Relaxed structures from a DFT study of a vacancy of C next to interstitial H in SiC (P63mc); 4H polytype

They can include metastable forms, forms that only their symmetry keeps from distorting, and reference structures, such as a clean host or a free molecule. Many lattices were held, and may come from another functional. Learned potentials proposed many of the starting structures, and made any amorphous part.

A supercell with the defect (79 C, 1 H and 80 Si atoms, charge -1), relaxed in r2SCAN:
160
Lattice="-6.1558 10.6622 0 7.6948 -2.6655 -10.0772 -12.3116 -5.3311 0" pbc="T T T"
Si -3.106 -5.375 -10.066
Si -0.008 -5.338 -10.07
Si -7.692 -2.668 -10.075
Si -4.621 -2.679 -10.076
Si -1.552 -2.682 -10.072
Si 1.528 -2.665 -10.076
Si -9.235 0.004 -10.076
Si -6.154 -0.002 -10.074
Si -3.078 -0.003 -10.075
Si -0.005 0 -10.076
Si 6.151 -0.016 -10.073
Si -7.708 2.659 -10.067
Si -4.615 2.666 -10.075
Si 1.539 2.677 -10.075
H -10.105 2.269 -8.682
C -6.164 -5.354 -8.18
C -3.125 -5.431 -8.178
C -7.684 -2.674 -8.186
C -4.617 -2.685 -8.188
C -1.56 -2.694 -8.185
C 1.521 -2.661 -8.189
C 4.563 -2.623 -8.202
C -9.202 -0.007 -8.179
C -6.137 -0.008 -8.185
C -3.071 0.003 -8.188
C -0.01 0.003 -8.189
C 3.055 0.023 -8.191
C -7.609 2.658 -8.179
C -4.583 2.669 -8.188
C -1.515 2.701 -8.19
C 1.54 2.691 -8.188
C -6.156 5.328 -8.183
C -3.069 5.348 -8.194
C 0.057 5.427 -8.202
Si 0.074 7.338 -7.657
Si -6.153 -3.58 -7.556
Si -3.105 -3.614 -7.558
Si -0.008 -3.56 -7.559
Si -7.681 -0.896 -7.554
Si -4.608 -0.901 -7.559
Si -1.546 -0.901 -7.562
Si 1.529 -0.882 -7.562
Si 4.587 -0.866 -7.564
Si -6.111 1.772 -7.553
Si -3.052 1.793 -7.561
Si 0.007 1.793 -7.563
Si 3.073 1.794 -7.559
Si -7.695 4.417 -7.551
Si -4.604 4.447 -7.559
Si -1.501 4.506 -7.567
Si 1.556 4.486 -7.559
Si -3.082 7.125 -7.564
Si -4.697 -6.399 -7.47
Si -9.139 1.798 -7.516
C -7.702 -6.208 -5.663
C -6.158 -3.557 -5.658
C -3.082 -3.566 -5.666
C -9.237 -3.546 -5.663
C -10.766 -0.874 -5.663
C -7.686 -0.892 -5.657
C -4.614 -0.894 -5.666
C -1.54 -0.891 -5.671
C 1.536 -0.884 -5.669
C -12.3 1.807 -5.686
C -6.137 1.775 -5.656
C -3.066 1.783 -5.667
C 0.003 1.784 -5.671
C -7.693 4.437 -5.653
C -4.61 4.447 -5.663
C -1.528 4.463 -5.675
C -6.155 7.108 -5.666
C -3.073 7.115 -5.671
C -9.2 1.768 -5.615
C -10.781 4.458 -5.594
Si -1.545 -2.671 -5.051
Si -12.302 0.034 -5.06
Si -13.837 2.673 -5.052
Si -1.529 2.684 -5.053
Si -6.162 -5.328 -5.019
Si -10.773 -2.653 -5.041
Si -7.694 -2.667 -5.035
Si -4.617 -2.673 -5.04
Si -9.22 -0.002 -5.024
Si -6.15 -0.003 -5.037
Si -3.077 0 -5.049
Si -0.002 0.004 -5.049
Si 3.074 0.005 -5.039
Si -10.763 2.665 -5.029
Si -7.676 2.66 -5.019
Si -4.604 2.67 -5.038
Si -9.236 5.327 -5.026
Si -6.154 5.331 -5.039
Si -3.069 5.342 -5.045
Si -4.61 7.998 -5.05
C -9.24 -5.331 -3.15
C -10.778 -2.668 -3.152
C -4.619 -2.668 -3.151
C -12.309 0.006 -3.157
C -3.087 0 -3.167
C -0.009 -0.002 -3.168
C -13.848 2.668 -3.153
C -1.537 2.677 -3.17
C -3.074 5.334 -3.153
C -7.704 7.992 -3.17
C -4.609 7.994 -3.169
C -7.7 -2.669 -3.144
C -9.235 -0.011 -3.134
C -6.158 -0.003 -3.149
C -10.767 2.66 -3.133
C -7.686 2.666 -3.133
C -4.613 2.67 -3.149
C -12.321 5.332 -3.133
C -9.229 5.33 -3.138
C -6.153 5.334 -3.149
Si -6.156 8.871 -2.553
Si -10.785 -4.45 -2.517
Si -7.703 -4.445 -2.509
Si -12.312 -1.775 -2.524
Si -9.242 -1.788 -2.506
Si -6.159 -1.78 -2.517
Si -3.078 -1.774 -2.526
Si -13.846 0.892 -2.522
Si -10.773 0.885 -2.511
Si -7.697 0.884 -2.512
Si -4.621 0.89 -2.523
Si -1.551 0.897 -2.546
Si -15.388 3.554 -2.522
Si -12.309 3.551 -2.514
Si -9.231 3.553 -2.511
Si -6.151 3.559 -2.512
Si -3.072 3.556 -2.52
Si -10.774 6.218 -2.516
Si -7.694 6.222 -2.516
Si -4.612 6.223 -2.521
C -1.579 0.903 -0.681
C -6.155 8.838 -0.693
C -10.802 -4.469 -0.626
C -12.318 -1.787 -0.625
C -9.251 -1.798 -0.61
C -6.162 -1.778 -0.622
C -13.848 0.886 -0.625
C -10.778 0.882 -0.616
C -7.707 0.884 -0.618
C -4.637 0.895 -0.632
C -15.387 3.55 -0.624
C -12.31 3.553 -0.619
C -9.236 3.557 -0.617
C -6.16 3.561 -0.62
C -3.078 3.554 -0.623
C -13.857 6.215 -0.617
C -10.772 6.224 -0.623
C -7.696 6.225 -0.623
C -4.61 6.22 -0.624
C -9.234 8.894 -0.63
Si -3.093 0.017 -0.01
Si -4.623 2.672 -0.002
Si -9.229 5.34 0
Si -10.77 8.004 -0.003
Si -7.682 8.013 -0.009
Si -6.245 10.591 -0.022

A supercell with the defect (47 C, 1 H and 48 Si atoms, charge -1), relaxed in HSE06:
96
Lattice="9.2337 5.3311 0 -9.2337 5.3311 0 0 5.3311 10.0772" pbc="T T T"
Si -0.004 0.008 0.001
Si 1.529 2.664 0.003
Si 4.621 2.676 0.001
Si -6.161 5.335 0
Si -3.088 5.324 0
Si -0.02 5.294 0
Si 3.076 5.333 0.001
Si -1.541 7.996 0
Si 1.532 7.987 0.004
H -0.92 2.302 1.422
C 1.594 2.655 1.895
C -0.062 5.205 1.89
C -6.167 5.338 1.89
C -3.106 5.33 1.893
C 3.082 5.331 1.892
C 6.233 5.448 1.883
C 1.526 7.949 1.893
C -4.577 8.028 1.891
C -1.537 7.993 1.891
C 4.592 8.021 1.889
C 0.033 10.63 1.895
Si -1.675 4.245 2.549
Si 1.537 4.41 2.521
Si -4.642 4.456 2.513
Si 4.657 4.503 2.516
Si -0.03 7.046 2.517
Si -6.125 7.121 2.521
Si -3.067 7.1 2.515
Si 3.087 7.102 2.517
Si 6.253 7.339 2.516
Si 1.54 9.746 2.521
Si -1.515 9.796 2.517
Si 0.064 1.754 2.571
C -1.548 4.44 4.446
C 1.545 4.431 4.416
C -6.142 7.107 4.415
C -3.072 7.105 4.408
C 0.002 7.094 4.408
C 3.087 7.103 4.412
C 6.159 7.126 4.427
C -4.603 9.782 4.408
C -1.53 9.778 4.411
C 1.547 9.761 4.416
C 4.613 9.774 4.412
C 0.037 12.419 4.47
Si -3.08 5.328 5.04
Si -0.003 5.319 5.03
Si 3.084 5.329 5.034
Si -4.607 7.999 5.027
Si -1.536 7.997 5.025
Si 1.544 7.984 5.03
Si 4.624 7.999 5.041
Si -3.069 10.684 5.023
Si 3.08 10.662 5.039
Si -7.678 7.989 5.057
Si 7.708 7.991 5.051
Si 0.014 10.654 5.052
C 0.008 5.325 6.916
C -4.622 7.996 6.911
C -1.541 7.995 6.908
C 1.543 7.989 6.915
C 4.615 8.003 6.932
C -6.151 10.661 6.926
C -3.075 10.673 6.91
C -0.001 10.655 6.933
C 3.073 10.663 6.93
C 6.144 10.663 6.922
C -1.535 13.326 6.945
C 1.545 13.329 6.944
Si -1.539 6.212 7.531
Si -3.088 8.896 7.528
Si 0.001 8.879 7.544
Si 1.538 6.218 7.553
Si -6.154 8.887 7.563
Si 3.074 8.886 7.56
Si 6.156 8.891 7.563
Si -1.54 11.548 7.562
Si 1.532 11.547 7.566
Si -4.614 11.555 7.556
Si 4.614 11.556 7.557
Si 0.001 14.218 7.565
C -1.536 6.205 9.4
C 1.536 6.221 9.449
C -3.115 8.907 9.392
C -0.001 8.878 9.418
C -6.167 8.887 9.457
C 3.073 8.888 9.455
C 6.155 8.899 9.46
C -1.547 11.546 9.459
C 1.525 11.541 9.464
C -4.622 11.56 9.454
C 4.613 11.561 9.454
C -0.001 14.217 9.459
Si -1.58 7.998 10.028
Si -4.619 8.01 10.075
Si 6.174 10.693 10.071

A supercell with the defect (47 C, 1 H and 48 Si atoms, charge -1), relaxed in PBEsol:
96
Lattice="9.2337 5.3311 0 -9.2337 5.3311 0 0 5.3311 10.0772" pbc="T T T"
Si -0.006 0.009 0.003
Si 1.525 2.663 0.005
Si 4.62 2.675 0.001
Si -6.161 5.334 0
Si -3.089 5.324 0.001
Si -0.021 5.295 0.002
Si 3.075 5.332 0.001
Si -1.542 7.996 0
Si 1.531 7.987 0.005
H -0.916 2.289 1.413
C 1.591 2.657 1.897
C -0.06 5.209 1.892
C -6.166 5.338 1.89
C -3.1 5.328 1.894
C 3.082 5.331 1.892
C 6.232 5.445 1.882
C 1.527 7.95 1.894
C -4.576 8.027 1.892
C -1.536 7.993 1.891
C 4.595 8.019 1.889
C 0.032 10.632 1.896
Si -1.663 4.249 2.548
Si 1.539 4.414 2.522
Si -4.64 4.455 2.514
Si 4.659 4.503 2.516
Si -0.029 7.047 2.517
Si -6.124 7.121 2.522
Si -3.065 7.099 2.515
Si 3.089 7.102 2.518
Si 6.262 7.334 2.501
Si 1.541 9.746 2.523
Si -1.515 9.794 2.517
Si 0.063 1.756 2.575
C -1.546 4.442 4.444
C 1.546 4.433 4.416
C -6.141 7.108 4.415
C -3.071 7.105 4.407
C 0.003 7.095 4.408
C 3.088 7.104 4.412
C 6.162 7.127 4.417
C -4.602 9.783 4.408
C -1.529 9.778 4.41
C 1.548 9.762 4.417
C 4.614 9.775 4.412
C 0.037 12.42 4.47
Si -3.08 5.33 5.039
Si -0.001 5.321 5.031
Si 3.085 5.33 5.035
Si -4.606 8 5.027
Si -1.535 7.998 5.026
Si 1.545 7.985 5.032
Si 4.626 7.999 5.038
Si -3.068 10.686 5.021
Si 3.08 10.663 5.041
Si -7.676 7.99 5.059
Si 7.709 7.992 5.05
Si 0.015 10.653 5.053
C 0.008 5.326 6.916
C -4.622 7.996 6.911
C -1.542 7.996 6.909
C 1.542 7.989 6.918
C 4.615 8.003 6.93
C -6.151 10.661 6.926
C -3.075 10.674 6.908
C -0.002 10.654 6.934
C 3.072 10.664 6.931
C 6.143 10.662 6.922
C -1.535 13.327 6.944
C 1.544 13.329 6.944
Si -1.539 6.211 7.529
Si -3.088 8.897 7.527
Si -0.001 8.879 7.547
Si 1.538 6.218 7.554
Si -6.155 8.888 7.563
Si 3.073 8.886 7.56
Si 6.155 8.891 7.563
Si -1.541 11.549 7.563
Si 1.53 11.547 7.567
Si -4.614 11.556 7.555
Si 4.614 11.556 7.557
Si 0 14.219 7.566
C -1.539 6.203 9.4
C -3.118 8.908 9.392
C -0.008 8.876 9.426
C 1.535 6.221 9.45
C -6.168 8.887 9.457
C 3.071 8.887 9.456
C 6.153 8.898 9.459
C -1.547 11.546 9.459
C 1.523 11.54 9.464
C -4.623 11.559 9.454
C 4.612 11.56 9.454
C -0.003 14.218 9.46
Si -1.591 7.993 10.032
Si -4.62 8.01 10.076
Si 6.171 10.69 10.07

A supercell with the defect (47 C, 1 H and 48 Si atoms, charge -1), relaxed in RPBE:
96
Lattice="9.2337 5.3311 0 -9.2337 5.3311 0 0 5.3311 10.0772" pbc="T T T"
Si -0.006 0.009 0.003
Si 1.524 2.663 0.005
Si 4.619 2.674 0.001
Si -6.161 5.334 0
Si -3.088 5.323 0.001
Si -0.022 5.294 0.003
Si 3.075 5.332 0.001
Si -1.543 7.996 0
Si 1.53 7.986 0.004
H -0.908 2.279 1.41
C 1.593 2.658 1.897
C -0.059 5.21 1.894
C -6.165 5.339 1.891
C -3.096 5.324 1.895
C 3.083 5.332 1.892
C 6.233 5.444 1.881
C -4.575 8.026 1.892
C -1.536 7.993 1.891
C 1.526 7.952 1.894
C 4.594 8.02 1.888
C 0.031 10.637 1.897
Si 1.54 4.415 2.523
Si -4.639 4.455 2.514
Si 4.66 4.503 2.516
Si -0.029 7.047 2.518
Si -6.123 7.121 2.522
Si -3.064 7.097 2.515
Si 3.089 7.103 2.518
Si 6.268 7.341 2.486
Si 1.541 9.748 2.523
Si -1.515 9.795 2.517
Si 0.06 1.765 2.574
Si -1.657 4.24 2.553
C -1.545 4.444 4.446
C 1.547 4.433 4.416
C -6.141 7.108 4.415
C -3.071 7.106 4.408
C 0.003 7.096 4.408
C 3.088 7.105 4.412
C 6.164 7.129 4.41
C -4.602 9.784 4.407
C -1.529 9.778 4.41
C 1.548 9.762 4.417
C 4.614 9.776 4.412
C 0.037 12.421 4.47
Si -3.08 5.33 5.039
Si 0 5.322 5.032
Si 3.085 5.331 5.035
Si -4.606 8.001 5.027
Si -1.535 7.998 5.026
Si 1.544 7.986 5.032
Si 4.628 7.999 5.036
Si 7.708 7.993 5.048
Si -3.067 10.689 5.018
Si 3.081 10.663 5.041
Si -7.677 7.991 5.058
Si 0.014 10.653 5.053
C 0.008 5.326 6.917
C -4.622 7.996 6.911
C -1.543 7.995 6.909
C 1.54 7.99 6.919
C 4.615 8.002 6.929
C -6.151 10.661 6.926
C -3.075 10.675 6.907
C -0.002 10.654 6.936
C 3.072 10.664 6.931
C 6.143 10.663 6.922
C -1.536 13.327 6.943
C 1.544 13.329 6.944
Si -1.54 6.212 7.53
Si -3.088 8.898 7.527
Si 1.538 6.218 7.555
Si -6.155 8.888 7.563
Si -0.003 8.878 7.551
Si 3.073 8.886 7.56
Si 6.155 8.891 7.562
Si -1.541 11.549 7.563
Si 1.53 11.547 7.567
Si -4.614 11.556 7.555
Si 4.613 11.556 7.558
Si 0 14.219 7.566
C -1.539 6.201 9.399
C -3.119 8.908 9.392
C -0.014 8.873 9.431
C 1.535 6.221 9.451
C -6.17 8.887 9.456
C 3.07 8.886 9.456
C 6.152 8.897 9.459
C -1.548 11.546 9.459
C 1.522 11.539 9.465
C -4.623 11.559 9.454
C 4.611 11.56 9.454
C -0.003 14.218 9.46
Si -1.599 7.986 10.043
Si -4.621 8.01 10.075
Si 6.171 10.689 10.07

A supercell with the defect (47 C, 1 H and 48 Si atoms, charge -1), relaxed in r2SCAN:
96
Lattice="9.2337 5.3311 0 -9.2337 5.3311 0 0 5.3311 10.0772" pbc="T T T"
Si 1.523 2.664 0.01
Si 4.615 2.667 0.003
Si -6.163 5.332 0.003
Si -3.085 5.317 0.007
Si -0.029 5.291 0.017
Si 3.073 5.331 0.003
Si 9.228 5.33 0.003
Si -1.545 7.992 0.003
Si 1.526 7.983 0.006
H -0.869 2.237 1.416
C 1.621 2.672 1.895
C -0.039 5.249 1.903
C -6.16 5.344 1.89
C -3.082 5.321 1.899
C 3.088 5.339 1.89
C 6.214 5.413 1.876
C -4.577 8.021 1.89
C -1.532 7.999 1.891
C 1.528 7.967 1.892
C 4.569 8.034 1.876
C 0.032 10.646 1.898
Si 6.241 7.336 2.398
Si 1.547 4.43 2.523
Si -4.634 4.46 2.513
Si 4.656 4.492 2.514
Si -6.114 7.123 2.522
Si -3.059 7.102 2.516
Si -0.019 7.068 2.519
Si 3.081 7.111 2.517
Si -1.519 9.8 2.515
Si 1.544 9.756 2.522
Si 0.106 1.786 2.555
Si -1.61 4.286 2.608
C 1.546 4.441 4.418
C -6.142 7.113 4.416
C -3.073 7.113 4.411
C 0.004 7.107 4.413
C 3.084 7.112 4.414
C 6.172 7.141 4.377
C -4.605 9.789 4.407
C -1.53 9.782 4.41
C 1.547 9.771 4.419
C 4.615 9.782 4.411
C -1.542 4.467 4.482
C 0.03 12.432 4.452
Si -3.084 5.34 5.049
Si 0.006 5.334 5.045
Si 3.085 5.336 5.035
Si -4.608 8.007 5.03
Si -1.535 8.003 5.03
Si 1.543 7.995 5.039
Si 4.633 8.002 5.023
Si 7.703 8.001 5.042
Si -3.066 10.698 5.007
Si 3.082 10.666 5.041
Si -7.679 7.995 5.054
Si 0.01 10.659 5.05
C 0.013 5.328 6.924
C -4.624 7.999 6.914
C -1.547 7.993 6.915
C 1.534 7.995 6.93
C 4.615 7.999 6.922
C -6.154 10.664 6.927
C -3.075 10.677 6.903
C -0.005 10.652 6.939
C 3.072 10.664 6.931
C 6.138 10.663 6.926
C -1.537 13.325 6.938
C 1.541 13.326 6.94
Si -1.542 6.204 7.531
Si -3.09 8.898 7.532
Si 1.539 6.22 7.563
Si -6.159 8.888 7.561
Si -0.015 8.873 7.572
Si 3.076 8.885 7.559
Si 6.153 8.886 7.56
Si -1.542 11.549 7.564
Si 1.53 11.544 7.57
Si -4.613 11.553 7.556
Si 4.611 11.556 7.561
Si -0.001 14.216 7.565
C -1.545 6.167 9.39
C -3.123 8.901 9.398
C 1.534 6.22 9.456
C -6.179 8.885 9.451
C -0.04 8.856 9.468
C 3.069 8.884 9.454
C 6.147 8.881 9.454
C -1.548 11.542 9.461
C 1.52 11.533 9.466
C -4.622 11.551 9.456
C 4.609 11.557 9.455
C -0.005 14.21 9.459
Si -1.646 7.915 10.072
Si -4.635 8.012 10.07
Si 6.163 10.668 10.07
